Relaxed structures: Ba2GaNbO6

In Ba2GaNbO6, every Nb atom was replaced by Sb or Ta. Each began in the structure of Ba2GaNbO6, and the atoms and the lattice relaxed within its symmetry.

Ba2GaNbO6 (Fm-3m), relaxed in r2SCAN+D3(BJ) (our DFT code):
{"group": "Fm-3m", "cell": {"a": 8.04}, "sites": [["Ba", "8c", 0.25, 0.25, 0.25], ["Ga", "4a", 0, 0, 0], ["Nb", "4b", 0, 0, 0.5], ["O", "24e", 0, 0, 0.2514]]}

Ba2GaNbO6 (Fm-3m), relaxed in MS1 (VASP):
{"group": "Fm-3m", "cell": {"a": 8.087}, "sites": [["Ba", "8c", 0.25, 0.25, 0.25], ["Ga", "4a", 0, 0, 0], ["Nb", "4b", 0, 0, 0.5], ["O", "24e", 0, 0, 0.2523]]}

Ba2GaSbO6 (Fm-3m), relaxed in r2SCAN+D3(BJ) (our DFT code):
{"group": "Fm-3m", "cell": {"a": 8.033}, "sites": [["Ba", "8c", 0.25, 0.25, 0.25], ["Ga", "4a", 0, 0, 0], ["O", "24e", 0, 0, 0.2511], ["Sb", "4b", 0, 0, 0.5]]}

Ba2GaSbO6 (Fm-3m), relaxed in LDA (SIESTA):
{"group": "Fm-3m", "cell": {"a": 8.014}, "sites": [["Ba", "8c", 0.25, 0.25, 0.25], ["Ga", "4a", 0, 0, 0], ["O", "24e", 0, 0, 0.2486], ["Sb", "4b", 0, 0, 0.5]]}

Ba2GaTaO6 (Fm-3m), relaxed in r2SCAN+D3(BJ) (our DFT code):
{"group": "Fm-3m", "cell": {"a": 8.039}, "sites": [["Ba", "8c", 0.25, 0.25, 0.25], ["Ga", "4a", 0, 0, 0], ["O", "24e", 0, 0, 0.2516], ["Ta", "4b", 0, 0, 0.5]]}

Ba2GaTaO6 (Fm-3m), relaxed in MS1 (VASP):
{"group": "Fm-3m", "cell": {"a": 8.088}, "sites": [["Ba", "8c", 0.25, 0.25, 0.25], ["Ga", "4a", 0, 0, 0], ["O", "24e", 0, 0, 0.2524], ["Ta", "4b", 0, 0, 0.5]]}
